Relaxed structures: Al0.875Ga0.125P0.5Sb0.5/Al0.9375Ga0.0625As on Al0.875Ga0.125P0.5Sb0.5(001)

Each layer is strained to the substrate's lattice, and an alloy is one quasirandom cell.

Bulk Al0.875Ga0.125P0.5Sb0.5, strained in its (001) plane (14 Al, 2 Ga, 8 P and 8 Sb atoms), relaxed in r2SCAN+rVV10:
32
Lattice="8.2152 0 0 0 8.2152 0 0 0 11.5599" pbc="T T T"
Al 0.166 3.942 0.737
Al 0.02 0.136 0.892
Ga 3.921 4.106 0.881
Al 4.108 0.015 1.055
Sb 6.188 4.081 2.229
P 2.012 0.038 2.254
P 6.221 0.063 2.252
P 1.991 4.059 2.258
Ga 1.926 6.164 3.488
Al 2.032 2.036 3.606
Al 6.333 6.334 3.609
Al 6.168 1.913 3.744
P 4.054 1.981 4.95
P 0.039 2.014 4.967
P 0.06 6.218 4.972
Sb 4.079 6.193 4.997
Al 0.018 4.11 6.177
Al 0.136 0.018 6.332
Al 4.1 3.904 6.33
Al 3.931 0.167 6.487
P 1.982 0.079 7.85
Sb 6.188 0.049 7.869
Sb 6.218 4.038 7.861
Sb 2.007 4.07 7.881
Al 2.044 6.353 9.218
Al 1.896 1.899 9.397
Al 6.152 6.148 9.395
Al 6.351 2.043 9.57
P 0.076 1.986 10.94
Sb 4.069 2.007 10.916
Sb 0.054 6.196 10.916
Sb 4.04 6.222 10.928

Bulk Al0.9375Ga0.0625As, strained in its (001) plane (Al0.9375Ga0.0625As), relaxed in r2SCAN+rVV10:
{"group": "P-4m2", "cell": {"a": 8.215, "c": 11.04}, "sites": [["Al", "1a", 0, 0, 0], ["Al", "1b", 0.5, 0.5, 0], ["Al", "1d", 0, 0, 0.5], ["Al", "2g", 0, 0.5, 0], ["Al", "2g", 0, 0.5, 0.4998], ["Al", "8l", 0.2499, 0.2502, 0.25], ["As", "4j", 0, 0.25, 0.375], ["As", "4j", 0, 0.2501, 0.8749], ["As", "4k", 0.2497, 0.5, 0.6253], ["As", "4k", 0.25, 0.5, 0.1249], ["Ga", "1c", 0.5, 0.5, 0.5]]}

A superlattice of the two layers (43 Al, 24 As, 5 Ga, 14 P and 10 Sb atoms), relaxed in r2SCAN:
96
Lattice="8.2152 0 0 0 8.2152 0 0 0 33.9109" pbc="T T T"
Al 0.129 4.08 0.739
Al 0.015 0.028 0.84
Ga 3.98 4.111 0.804
Al 4.098 8.214 0.883
P 2.035 0.015 2.164
P 6.188 0.032 2.17
P 2.024 4.084 2.182
Sb 6.179 4.094 2.241
Al 2.037 2.031 3.525
Ga 1.963 6.169 3.455
Al 6.307 6.349 3.598
Al 6.166 1.884 3.685
P 0.046 2.004 4.913
P 4.051 1.974 4.91
P 0.067 6.221 4.927
Sb 4.077 6.198 5.014
Al 0.019 4.106 6.146
Al 0.142 0.018 6.309
Al 4.1 3.89 6.318
Al 3.93 0.179 6.483
P 1.98 0.082 7.847
Sb 6.195 0.053 7.867
Sb 6.223 4.034 7.854
Sb 2.003 4.067 7.872
Al 2.044 6.356 9.224
Al 1.895 1.898 9.405
Al 6.152 6.148 9.403
Al 6.355 2.044 9.582
Sb 4.067 2.002 10.94
Sb 0.057 6.201 10.936
P 0.081 1.983 10.957
Sb 4.037 6.228 10.951
Al 0.178 3.939 12.318
Al 0.02 0.143 12.494
Ga 3.907 4.107 12.47
Al 4.106 0.017 12.664
Sb 6.194 4.074 13.789
P 2.004 0.046 13.885
P 6.225 0.071 13.876
P 1.983 4.055 13.875
Ga 1.898 6.163 15.127
Al 6.347 6.305 15.192
Al 2.033 2.043 15.268
Al 6.168 1.95 15.36
P 0.017 2.037 16.631
P 4.08 2.026 16.614
P 0.025 6.185 16.627
Sb 4.096 6.173 16.566
Al 0 4.098 17.919
Al 0.029 0.012 17.954
Al 4.104 3.966 18.013
Al 4.074 0.128 18.054
As 2.026 0.024 19.421
As 6.184 0.019 19.365
As 2.028 4.084 19.368
As 6.184 4.083 19.361
Al 6.16 6.16 20.744
Al 2.022 2.065 20.808
Al 6.191 2.052 20.787
Al 2.052 6.151 20.76
As 4.112 2.057 22.159
As 8.208 2.057 22.214
As 4.11 6.158 22.15
As 8.21 6.157 22.155
Al 4.109 4.111 23.559
Al 8.212 4.121 23.577
Al -0.001 8.201 23.572
Al 4.107 8.212 23.554
As 2.057 4.111 24.961
As 6.157 4.109 24.957
As 2.057 8.211 24.96
As 6.157 8.213 24.957
Al 2.054 2.054 26.357
Al 6.16 2.057 26.354
Al 2.056 6.161 26.36
Ga 6.159 6.159 26.359
As 4.111 2.058 27.751
As 8.211 2.058 27.752
As 4.108 6.157 27.755
As 8.214 6.158 27.759
Al 8.201 0.002 29.144
Al 4.121 8.213 29.136
Al 4.11 4.11 29.154
Al 8.213 4.107 29.16
As 2.059 8.21 30.498
As 2.059 4.112 30.552
As 6.158 4.111 30.561
As 6.155 8.212 30.559
Al 2.07 2.026 31.905
Al 2.054 6.191 31.925
Al 6.149 2.056 31.953
Al 6.16 6.159 31.97
As 0.027 2.027 33.289
As 4.085 2.032 33.346
As 0.022 6.186 33.34
As 4.084 6.185 33.348
